Relaxed structures from a DFT study of interstitial O near the interface of amorphous Al2O3 on amorphous InGa3Zn2O8

They can include metastable forms and reference structures, such as a clean host or a free molecule. Learned potentials proposed many of the starting structures, and made any amorphous part.

A periodic cell (Al52Ga30In10O159Zn20), relaxed in r2SCAN:
271
Lattice="11 0 0 0 11 0 0 0 25.3497" pbc="T T T"
Ga 8.363 3.89 0.219
O 7.861 9.362 0.202
O 0.313 9.885 0.259
In 2.51 3.871 0.423
Zn 7.548 0.313 0.669
Zn 3.623 0.668 0.682
O 5.578 7.175 0.694
Ga 5.534 5.213 0.948
Ga 9.597 9.074 0.883
Ga 3.458 7.315 0.996
O 8.948 5.469 1.112
O 5.805 3.184 1.202
O 3.676 5.438 1.159
In 10.984 6.176 1.231
O 1.526 7.696 1.176
O 8.961 2.854 1.648
O 0.39 0.98 1.703
O 3.013 2.281 1.685
Zn 10.907 2.85 1.699
O 3.333 10.086 1.728
Zn 1.491 9.639 1.866
O 9.008 10.523 2.088
O 6.312 0.377 2.172
O 0.756 4.457 2.338
O 9.864 7.787 2.298
Ga 6.058 2.111 2.633
Zn 8.291 6.411 2.695
O 6.003 5.497 2.778
O 3.924 7.79 2.794
O 7.231 7.978 3.022
Ga 10.358 0.301 3.069
Zn 8.65 3.737 3.297
Ga 5.613 7.263 3.349
In 7.295 9.976 3.398
Ga 2.874 2.003 3.47
Ga 3.863 9.856 3.465
O 0.427 9.783 3.564
O 4.68 2.547 3.882
Zn 4.74 4.588 3.885
O 0.958 6.749 3.858
Ga 10.685 8.065 3.943
O 7.296 2.474 3.98
O 2.852 0.331 4.124
Ga 1.272 4.865 4.065
O 10.056 1.725 4.188
O 8.693 5.318 4.3
Zn 2.784 7.179 4.362
O 5.452 9.773 4.364
O 1.777 2.955 4.569
O 3.093 5.248 4.676
O 8.641 10.555 4.901
Ga 8.331 1.38 5.115
O 3.03 8.928 5.077
Zn 1.617 10.302 5.132
O 5.274 7.235 5.202
Ga 5.609 2.54 5.586
Zn 10.979 2.768 5.61
O 5.85 4.384 5.561
O 10.009 7.976 5.615
O 0.517 4.7 5.798
Ga 4.761 8.903 5.997
O 6.691 1.141 6.094
In 7.69 5.315 6.17
O 9.14 2.533 6.353
Zn 4.725 5.918 6.45
In 2.456 3.911 6.548
Zn 10.718 6.292 6.594
O 4.103 2.518 6.708
In 9.016 9.473 6.691
O 0.509 10.294 6.654
O 8.112 3.328 7.009
O 4.617 10.497 7.016
O 6.968 9.099 7.142
O 1.007 2.468 7.409
O 9.082 6.017 7.511
O 1.282 7.068 7.468
Ga 6.427 10.867 7.454
Zn 1.452 0.578 7.733
O 6.245 5.987 7.722
O 3.57 5.159 7.777
O 4.201 8.068 7.777
Ga 0.804 8.761 7.753
O 8.53 0.179 8.123
Ga 4.362 1.932 8.414
O 10.069 8.937 8.498
Ga 3.845 9.819 8.629
Zn 2.818 6.761 8.741
O 6.021 1.195 8.772
In 7.838 2.286 8.825
In 6.118 7.835 8.821
O 3.083 0.738 8.854
O 2.007 9.526 8.864
Ga 5.383 4.86 9.048
Ga 0.308 2.741 9.139
Zn 8.706 5.17 9.198
O 7.041 4.128 9.477
O 0.156 0.853 9.598
O 4.397 3.311 9.633
O 9.62 3.258 9.566
O 5.438 9.71 9.661
Ga 9.497 10.902 9.744
O 1.529 3.961 9.816
Ga 9.464 7.929 9.927
O 4.759 6.359 9.994
O 7.725 7.413 10.031
Zn 1.831 0.035 10.32
O 9.989 6.242 10.373
Zn 6.214 0.206 10.625
O 8.169 1.02 10.628
O 1.993 6.946 10.616
Ga 2.998 3.358 10.816
O 9.767 9.495 11.002
In 0.663 5.397 11.198
O 2.927 9.822 11.302
O 2.386 1.734 11.465
In 9.172 2.618 11.732
Zn 7.851 6.294 11.727
Ga 4.431 6.364 11.807
Ga 2.159 8.297 11.883
O 3.515 4.664 12.043
O 5.272 1.044 12.09
O 0.013 3.532 12.104
O 8.244 4.474 12.197
O 6.084 6.872 12.438
Zn 3.622 0.178 12.499
O 10.275 1.052 12.826
Ga 1.046 1.559 12.781
Ga 9.842 9.123 12.856
O 3.479 7.495 12.967
O 8.514 7.828 12.984
O 0.618 8.355 13.01
O 0.645 5.669 13.307
Ga 6.179 1.873 13.419
O 1.944 0.067 13.498
Ga 6.757 8.232 13.543
O 8.024 2.112 13.649
O 5.987 3.684 13.687
Zn 4.099 4.117 13.766
O 6.589 10.033 13.771
Al 0.175 4.08 13.881
Al 7.834 4.096 13.862
O 1.394 2.79 14.045
Al 0.716 7.088 14.288
O 9.716 10.026 14.457
Ga 9.453 0.939 14.597
O 9.547 4.02 14.617
O 7.51 5.61 14.817
Al 3.758 7.521 14.805
O 4.213 5.716 14.998
O 5.533 1.362 15.131
O 5.782 7.622 15.094
O 3.404 9.321 15.088
Al 2.033 10.486 15.13
O 2.115 6.838 15.277
Al 6.5 10.843 15.309
O 10.362 7.293 15.362
O 3.328 3.441 15.523
Al 5.884 5.8 15.626
Al 8.799 6.503 15.736
Al 1.531 2.519 15.818
O 8.087 0.376 15.922
O 10.579 1.909 15.894
O 0.864 4.312 15.857
Al 2.562 5.155 15.851
O 2.348 0.957 16.047
Al 9.981 9.007 15.966
O 0.719 9.669 16.038
O 8.293 8.223 16.096
Al 4.832 2.706 16.172
Al 9.854 3.568 16.389
O 5.853 4.139 16.488
O 5.78 9.813 16.518
Al 6.624 8.222 16.744
Al 4.113 9.373 16.731
O 9.049 5.196 16.945
O 8.156 2.884 16.962
O 4.118 7.66 17.018
O 6.733 6.383 17.188
Al 7.375 4.439 17.366
Al 8.048 1.221 17.481
O 2.663 5.316 17.6
O 4.4 1.959 17.671
O 2.974 10.208 17.66
O 1.645 2.587 17.764
Al 1.222 9.639 17.765
Al 2.779 1.038 17.914
Al 2.949 6.988 18.146
O 10.275 9.135 18.097
O 10.421 3.486 18.191
O 1.49 7.974 18.232
O 6.625 0.627 18.336
Al 1.29 4.353 18.339
O 9.456 0.835 18.484
Al 0.022 1.819 18.522
O 6.94 8.554 18.469
O 0.995 0.231 18.573
O 0.22 5.748 18.583
Al 9.561 5.077 18.944
Al 7.343 6.852 18.935
Al 10.847 7.453 18.949
O 7.605 4.794 19.088
O 9.09 6.885 19.084
Al 5.231 1.569 19.217
Al 9.553 10.265 19.34
Al 6.475 10.076 19.387
O 3.489 0.953 19.676
O 4.822 9.365 19.653
O 3.553 6.809 19.776
O 6.064 2.921 20.13
O 1.982 4.257 20.064
O 6.057 6.454 20.095
O 0.571 1.913 20.241
O 8.062 10.096 20.228
Al 1.09 0.167 20.468
Al 6.246 4.71 20.52
O 5.812 0.474 20.629
Al 5.005 7.843 20.638
O 2.201 9.752 20.583
O 9.886 4.71 20.666
O 0.283 7.509 20.671
Al 3.878 10.482 20.674
Al 3.04 5.502 20.819
O 10.544 10.336 20.766
Al 1.405 3.042 21.241
O 4.466 4.604 21.383
Al 6.671 1.828 21.48
Al 0.139 5.838 21.526
Al 1.829 8.158 21.521
O 6.35 8.597 21.614
O 1.895 6.255 21.925
O 3.687 8.209 21.881
Al 7.711 9.58 21.89
O 8.354 2.35 21.964
O 7.285 4.881 22.026
Al 8.973 4.218 22.137
O 2.783 2.459 22.249
O 1.112 0.413 22.27
O 0.505 3.985 22.392
O 4.017 10.937 22.481
Al 10.73 10.179 22.582
Al 4.226 3.401 22.663
O 9.2 9.057 22.714
O 5.72 2.466 22.845
O 9.871 6.033 22.761
O 7.211 0.106 22.856
Al 2.587 0.833 23.037
O 0.921 8.832 23.025
Al 6.657 5.763 23.436
O 5.084 6.385 23.408
Al 8.551 1.371 23.456
Al 9.324 7.47 23.539
Al 4.295 7.907 23.479
Al 5.477 10.803 23.52
O 10.048 0.478 23.871
O 9.332 3.762 23.937
O 7.656 7.106 24.04
Al 0.097 3.975 24.068
O 5.459 9.143 24.142
O 4.111 3.483 24.427
O 2.97 8.006 24.634
O 2.189 0.567 24.695
Al 5.773 2.601 24.765
O 6.692 4.572 24.816
Al 1.147 8.375 24.762
O 5.205 0.861 24.905
O 7.61 1.93 24.865
O 0.981 5.171 24.995
O 10.35 7.699 24.972
O 0.577 2.606 25.08
Al 6.644 8.187 25.061
Al 0.475 0.75 25.21

A periodic cell (Al52Ga30In10O159Zn20), relaxed in r2SCAN:
271
Lattice="11 0 0 0 11 0 0 0 25.3497" pbc="T T T"
Ga 8.356 3.91 0.245
O 7.875 9.371 0.206
O 0.313 9.913 0.29
In 2.497 3.881 0.43
Zn 7.531 0.303 0.661
Zn 3.622 0.669 0.68
O 5.583 7.182 0.705
Ga 5.518 5.212 0.939
Ga 9.602 9.093 0.906
Ga 3.453 7.331 0.996
O 8.956 5.508 1.073
O 5.796 3.175 1.21
O 3.667 5.454 1.153
In 10.99 6.19 1.22
O 1.526 7.713 1.177
O 0.361 1.022 1.744
O 3.012 2.285 1.676
O 8.918 2.903 1.714
Zn 10.861 2.89 1.726
O 3.324 10.105 1.745
Zn 1.488 9.644 1.897
O 6.273 0.339 2.137
O 9.005 10.537 2.123
O 0.772 4.48 2.333
O 9.881 7.796 2.307
Ga 6.035 2.068 2.619
Zn 8.297 6.436 2.665
O 6.005 5.491 2.762
O 3.931 7.813 2.784
O 7.23 8.014 2.987
Ga 10.347 0.323 3.114
Ga 5.625 7.266 3.295
Zn 8.545 3.715 3.405
In 7.301 10.008 3.418
Ga 2.849 2.007 3.457
Ga 3.877 9.876 3.478
O 0.419 9.793 3.588
O 4.665 2.539 3.876
Zn 4.782 4.571 3.893
O 1 6.764 3.868
O 7.247 2.339 4.011
Ga 10.704 8.058 3.952
O 2.846 0.345 4.129
Ga 1.305 4.878 4.062
O 10.03 1.702 4.292
O 8.625 5.373 4.274
Zn 2.827 7.192 4.377
O 5.463 9.855 4.394
O 1.767 2.97 4.552
O 3.139 5.247 4.682
O 8.579 10.56 4.985
O 5.273 7.257 5.147
O 3.065 8.945 5.087
Zn 1.636 10.299 5.143
Ga 8.368 1.404 5.261
Ga 5.599 2.497 5.563
Zn 10.943 2.819 5.644
O 5.902 4.335 5.588
O 10.015 7.942 5.617
O 0.581 4.724 5.809
O 8.911 3.388 6.014
Ga 4.824 8.921 6.002
In 7.719 5.289 6.199
O 6.761 1.282 6.323
Zn 4.74 5.934 6.382
In 2.484 3.893 6.535
Zn 10.745 6.278 6.612
O 4.104 2.489 6.706
In 8.975 9.385 6.703
O 0.538 10.285 6.668
O 9.179 2.176 6.899
O 4.628 10.516 7.031
O 6.896 9.053 7.088
O 1.026 2.484 7.41
O 9.118 5.959 7.533
O 1.322 7.058 7.457
Ga 6.426 10.823 7.539
Zn 1.462 0.593 7.715
O 6.247 6.053 7.651
Ga 0.831 8.75 7.749
O 3.633 5.144 7.752
O 4.199 8.073 7.782
O 8.474 10.99 8.197
Ga 4.39 1.905 8.414
O 10.093 8.848 8.47
Ga 3.844 9.811 8.631
In 7.915 2.179 8.668
Zn 2.849 6.76 8.717
O 6.032 1.175 8.84
In 6.114 7.814 8.835
O 3.082 0.733 8.853
Ga 5.363 4.832 8.905
O 2.014 9.501 8.895
O 7.071 4.029 9.023
Ga 0.302 2.738 9.129
Zn 8.742 5.128 9.223
O 0.141 0.843 9.59
O 4.421 3.3 9.623
O 9.608 3.251 9.561
O 5.467 9.706 9.642
O 1.539 3.944 9.811
Ga 9.498 10.874 9.794
Ga 9.489 7.883 9.911
O 4.825 6.295 9.973
O 7.75 7.351 10.002
Zn 1.831 0.026 10.312
O 10.018 6.209 10.396
Zn 6.221 0.219 10.642
O 8.185 1.024 10.608
O 2.06 6.921 10.617
Ga 3.018 3.336 10.798
O 9.779 9.45 10.998
In 0.71 5.382 11.2
O 2.939 9.821 11.307
O 2.382 1.723 11.46
In 9.165 2.607 11.71
Zn 7.847 6.306 11.736
Ga 4.425 6.345 11.777
Ga 2.177 8.29 11.879
O 3.507 4.649 12.032
O 5.264 1.042 12.101
O 10.998 3.53 12.1
O 8.176 4.451 12.141
O 6.072 6.889 12.415
Zn 3.614 0.178 12.509
O 10.269 1.042 12.813
Ga 1.039 1.554 12.774
Ga 9.847 9.1 12.857
O 3.485 7.477 12.962
O 8.504 7.821 12.986
O 0.625 8.34 12.997
O 0.663 5.658 13.303
Ga 6.171 1.873 13.427
O 1.933 0.061 13.499
Ga 6.742 8.233 13.538
O 8.018 2.113 13.636
O 5.972 3.682 13.689
Zn 4.082 4.116 13.763
Al 7.819 4.095 13.836
O 6.585 10.034 13.77
Al 0.171 4.074 13.873
O 1.393 2.786 14.035
Al 0.72 7.08 14.281
O 9.714 10.019 14.447
Ga 9.447 0.936 14.585
O 9.534 4.031 14.594
O 7.5 5.611 14.796
Al 3.756 7.516 14.799
O 4.206 5.711 14.997
O 5.529 1.361 15.137
O 5.774 7.619 15.089
O 3.398 9.317 15.085
Al 2.027 10.484 15.132
O 2.112 6.839 15.279
O 10.355 7.291 15.343
Al 6.495 10.841 15.309
O 3.318 3.439 15.524
Al 5.878 5.795 15.621
Al 8.792 6.501 15.719
Al 1.524 2.519 15.811
O 0.851 4.311 15.842
O 8.085 0.374 15.917
O 10.569 1.915 15.874
Al 2.554 5.153 15.851
O 2.34 0.957 16.045
Al 9.976 9.004 15.959
O 0.711 9.668 16.039
O 8.29 8.219 16.091
Al 4.825 2.707 16.174
Al 9.848 3.573 16.376
O 5.849 4.138 16.486
O 5.774 9.809 16.516
Al 6.619 8.219 16.741
Al 4.107 9.369 16.73
O 9.043 5.197 16.931
O 8.152 2.884 16.955
O 4.114 7.658 17.02
O 6.729 6.382 17.181
Al 7.372 4.439 17.363
Al 8.044 1.222 17.477
O 2.652 5.315 17.6
O 4.393 1.962 17.673
O 2.967 10.208 17.657
O 1.636 2.59 17.76
Al 1.214 9.64 17.768
Al 2.772 1.039 17.914
Al 2.944 6.987 18.148
O 10.272 9.137 18.103
O 10.412 3.49 18.186
O 1.485 7.974 18.234
O 6.62 0.629 18.335
Al 1.285 4.353 18.349
O 9.453 0.838 18.48
Al 0.016 1.824 18.524
O 6.934 8.554 18.467
O 0.991 0.235 18.573
O 0.215 5.749 18.589
Al 9.555 5.078 18.947
Al 7.338 6.851 18.932
Al 10.841 7.456 18.953
O 7.602 4.795 19.085
O 9.086 6.885 19.081
Al 5.226 1.573 19.221
Al 9.55 10.27 19.343
Al 6.47 10.077 19.386
O 3.482 0.955 19.677
O 4.816 9.368 19.653
O 3.549 6.809 19.777
O 6.061 2.924 20.135
O 1.977 4.258 20.072
O 6.054 6.457 20.096
O 0.567 1.92 20.239
O 8.057 10.098 20.227
Al 1.087 0.173 20.47
Al 6.241 4.713 20.526
O 5.805 0.477 20.63
Al 5.001 7.847 20.639
O 2.195 9.756 20.586
O 9.877 4.721 20.672
O 0.275 7.517 20.677
Al 3.872 10.486 20.677
Al 3.034 5.507 20.825
O 10.538 10.348 20.77
Al 1.396 3.044 21.25
O 4.462 4.612 21.39
Al 6.668 1.828 21.488
Al 0.13 5.847 21.533
Al 1.822 8.166 21.529
O 6.344 8.606 21.616
O 1.887 6.26 21.929
O 3.683 8.21 21.884
Al 7.707 9.588 21.893
O 8.351 2.358 21.968
O 7.281 4.889 22.032
Al 8.968 4.221 22.145
O 1.108 0.428 22.269
O 2.779 2.469 22.257
O 0.486 3.98 22.399
O 4.008 10.941 22.485
Al 10.726 10.197 22.589
Al 4.223 3.411 22.672
O 9.196 9.069 22.717
O 5.718 2.476 22.849
O 9.87 6.04 22.776
O 7.206 0.121 22.854
Al 2.58 0.843 23.045
O 0.92 8.852 23.032
Al 6.657 5.771 23.444
O 5.082 6.393 23.42
Al 8.553 1.392 23.468
Al 9.324 7.484 23.549
Al 4.298 7.918 23.483
Al 5.473 10.809 23.517
O 10.046 0.492 23.882
O 9.317 3.761 23.95
O 7.655 7.117 24.045
Al 0.081 3.985 24.077
O 5.466 9.152 24.147
O 4.107 3.495 24.435
O 2.971 8.031 24.637
O 2.172 0.591 24.703
Al 5.769 2.606 24.771
O 6.685 4.576 24.824
Al 1.147 8.404 24.772
O 5.195 0.869 24.897
O 7.609 1.934 24.882
O 0.981 5.183 24.985
O 10.356 7.729 24.976
O 0.548 2.626 25.11
Al 6.65 8.197 25.072
Al 0.464 0.774 25.243

A periodic cell (Al52Ga30In10O159Zn20), relaxed in r2SCAN:
271
Lattice="11 0 0 0 11 0 0 0 25.3497" pbc="T T T"
Ga 8.355 3.925 0.225
O 7.85 9.385 0.208
O 0.291 9.923 0.28
In 2.494 3.884 0.433
Zn 7.511 0.324 0.695
Zn 3.607 0.68 0.681
O 5.569 7.188 0.688
Ga 5.513 5.228 0.945
Ga 9.58 9.115 0.9
Ga 3.443 7.333 0.978
O 3.659 5.459 1.145
O 8.958 5.512 1.085
O 5.774 3.197 1.2
In 10.994 6.206 1.25
O 1.517 7.731 1.173
O 2.99 2.284 1.689
O 8.929 2.909 1.678
Zn 10.868 2.889 1.705
O 3.291 10.105 1.726
O 0.33 1.017 1.759
Zn 1.448 9.669 1.891
O 8.963 10.568 2.116
O 6.25 0.371 2.192
O 0.772 4.463 2.329
O 9.861 7.832 2.306
Ga 6.02 2.116 2.623
Zn 8.282 6.476 2.641
O 5.994 5.516 2.772
O 3.905 7.801 2.769
O 7.202 8.016 2.988
Ga 10.292 0.345 3.138
Zn 8.579 3.808 3.319
Ga 5.595 7.289 3.334
In 7.251 9.995 3.438
Ga 2.838 2.012 3.473
Ga 3.833 9.854 3.451
O 0.389 9.823 3.584
O 0.936 6.736 3.807
O 7.277 2.476 3.945
O 4.648 2.576 3.878
Zn 4.79 4.599 3.916
Ga 10.684 8.076 3.957
O 2.864 0.342 4.142
Ga 1.276 4.852 4.066
O 9.981 1.752 4.34
O 8.667 5.425 4.252
Zn 2.772 7.138 4.301
O 5.4 9.687 4.37
O 1.728 2.945 4.576
O 3.111 5.218 4.664
O 8.644 10.551 4.907
O 2.94 8.894 5.039
Ga 8.254 1.37 5.116
Zn 1.595 10.334 5.13
O 5.193 7.194 5.175
Ga 5.572 2.503 5.564
O 5.958 4.323 5.606
O 10.065 8.006 5.648
Zn 10.916 2.842 5.691
O 0.595 4.764 5.829
O 6.523 0.965 5.899
Ga 4.608 8.82 5.983
In 7.809 5.311 6.187
Zn 4.794 5.852 6.437
O 9.228 3.613 6.475
In 2.469 3.9 6.55
O 8.27 2.518 6.619
Zn 10.76 6.322 6.641
O 4.1 2.493 6.722
In 9.087 9.52 6.735
O 0.556 10.296 6.692
O 4.487 10.418 6.99
O 7.036 9.135 7.193
Ga 6.276 10.801 7.321
O 1.003 2.452 7.417
O 1.356 7.057 7.49
O 9.11 6.136 7.57
O 6.306 6.02 7.684
Zn 1.519 0.574 7.755
O 3.649 5.103 7.784
O 4.213 8.025 7.799
Ga 0.861 8.747 7.768
O 8.79 0.192 8.13
Ga 4.421 1.928 8.432
O 10.141 8.887 8.513
O 6.086 1.133 8.656
In 7.967 2.159 8.714
Zn 2.882 6.71 8.747
Ga 3.849 9.774 8.679
In 6.175 7.832 8.811
O 3.138 0.744 8.886
O 2.024 9.533 8.907
Ga 5.455 4.83 8.984
Ga 0.369 2.726 9.171
O 7.135 4.023 9.169
Zn 8.807 5.108 9.173
O 9.66 3.228 9.537
O 0.24 0.869 9.691
O 4.503 3.284 9.667
O 5.454 9.689 9.659
O 1.601 3.948 9.818
Ga 9.604 10.877 9.788
Ga 9.504 7.887 9.911
O 4.853 6.303 9.987
O 7.756 7.425 10.06
Zn 1.902 0.043 10.364
O 10.024 6.203 10.392
Zn 6.275 0.186 10.586
O 8.206 0.986 10.607
O 2.068 6.925 10.624
Ga 3.073 3.345 10.821
O 9.825 9.454 11.013
In 0.725 5.386 11.201
O 2.992 9.802 11.316
O 2.453 1.74 11.501
In 9.187 2.594 11.713
Zn 7.891 6.296 11.731
Ga 4.472 6.35 11.796
Ga 2.204 8.284 11.894
O 3.546 4.662 12.045
O 5.323 1.018 12.06
O 0.023 3.529 12.085
O 8.217 4.443 12.154
O 6.117 6.861 12.442
Zn 3.676 0.162 12.518
O 10.303 1.046 12.821
Ga 1.077 1.546 12.78
Ga 9.874 9.1 12.862
O 3.519 7.476 12.97
O 8.543 7.809 13.005
O 0.657 8.341 13.014
O 0.671 5.657 13.306
Ga 6.2 1.856 13.404
O 1.977 0.055 13.494
Ga 6.779 8.22 13.546
O 8.044 2.1 13.634
O 5.998 3.666 13.679
Zn 4.115 4.114 13.771
Al 7.84 4.087 13.84
O 6.602 10.021 13.771
Al 0.181 4.07 13.866
O 1.398 2.784 14.043
Al 0.737 7.075 14.291
O 9.733 10.018 14.454
Ga 9.468 0.932 14.59
O 9.553 4.02 14.598
O 7.519 5.6 14.804
Al 3.78 7.512 14.81
O 4.228 5.706 15.005
O 5.541 1.351 15.116
O 5.794 7.614 15.096
O 3.418 9.313 15.09
Al 2.047 10.478 15.131
O 2.133 6.83 15.28
Al 6.51 10.835 15.306
O 10.377 7.287 15.357
O 3.335 3.434 15.521
Al 5.898 5.791 15.625
Al 8.81 6.496 15.721
Al 1.534 2.515 15.817
O 8.096 0.371 15.917
O 10.585 1.908 15.888
O 0.868 4.308 15.856
Al 2.573 5.146 15.855
O 2.351 0.954 16.044
Al 9.993 9 15.966
O 0.73 9.663 16.039
O 8.305 8.214 16.093
Al 4.843 2.696 16.165
Al 9.864 3.57 16.381
O 5.866 4.128 16.483
O 5.79 9.808 16.518
Al 6.635 8.215 16.742
Al 4.123 9.368 16.735
O 9.057 5.193 16.935
O 8.167 2.88 16.957
O 4.126 7.656 17.022
O 6.741 6.376 17.185
Al 7.385 4.434 17.364
Al 8.054 1.218 17.477
O 2.667 5.311 17.603
O 4.408 1.953 17.664
O 2.979 10.207 17.658
O 1.649 2.585 17.762
Al 1.228 9.639 17.768
Al 2.784 1.037 17.912
Al 2.953 6.985 18.147
O 10.279 9.135 18.097
O 10.425 3.488 18.19
O 1.495 7.973 18.234
O 6.631 0.627 18.337
Al 1.293 4.351 18.343
O 9.461 0.833 18.481
Al 0.026 1.819 18.52
O 6.944 8.55 18.468
O 1 0.232 18.573
O 0.224 5.749 18.587
Al 9.565 5.076 18.947
Al 7.346 6.847 18.934
Al 10.849 7.454 18.95
O 7.61 4.79 19.087
O 9.093 6.883 19.082
Al 5.234 1.57 19.216
Al 9.553 10.264 19.341
Al 6.475 10.074 19.384
O 3.492 0.956 19.674
O 4.821 9.368 19.65
O 3.556 6.809 19.777
O 6.063 2.922 20.135
O 1.977 4.26 20.071
O 6.058 6.454 20.094
O 0.569 1.919 20.238
O 8.06 10.098 20.227
Al 1.087 0.173 20.47
Al 6.242 4.711 20.523
O 5.807 0.474 20.631
Al 5.003 7.845 20.635
O 2.198 9.762 20.586
O 9.883 4.719 20.674
O 0.279 7.518 20.674
Al 3.878 10.488 20.677
Al 3.035 5.507 20.824
O 10.54 10.343 20.767
Al 1.393 3.048 21.247
O 4.462 4.608 21.386
Al 6.665 1.827 21.488
Al 0.133 5.85 21.534
Al 1.822 8.17 21.527
O 6.346 8.601 21.614
O 1.891 6.265 21.928
O 3.683 8.22 21.877
Al 7.704 9.59 21.892
O 8.345 2.358 21.973
O 7.28 4.89 22.03
Al 8.965 4.222 22.141
O 1.1 0.427 22.27
O 2.774 2.466 22.253
O 0.496 3.989 22.402
O 4.004 10.948 22.488
Al 10.72 10.199 22.587
Al 4.216 3.408 22.667
O 9.192 9.074 22.719
O 9.87 6.047 22.773
O 7.199 0.121 22.856
O 5.71 2.471 22.85
Al 2.571 0.843 23.045
O 0.912 8.853 23.029
Al 6.652 5.779 23.438
O 5.077 6.397 23.405
Al 8.538 1.386 23.472
Al 9.321 7.488 23.549
Al 4.29 7.92 23.475
Al 5.466 10.817 23.523
O 10.037 0.497 23.881
O 9.318 3.772 23.943
O 7.65 7.124 24.042
Al 0.082 3.995 24.078
O 5.453 9.157 24.141
O 4.097 3.491 24.43
O 2.958 8.028 24.624
O 2.159 0.593 24.705
Al 5.76 2.612 24.769
O 6.683 4.59 24.822
Al 1.133 8.406 24.769
O 5.193 0.87 24.912
O 7.595 1.939 24.883
O 0.971 5.189 25.002
O 10.343 7.734 24.981
O 0.547 2.626 25.104
Al 6.639 8.204 25.063
Al 0.448 0.777 25.241
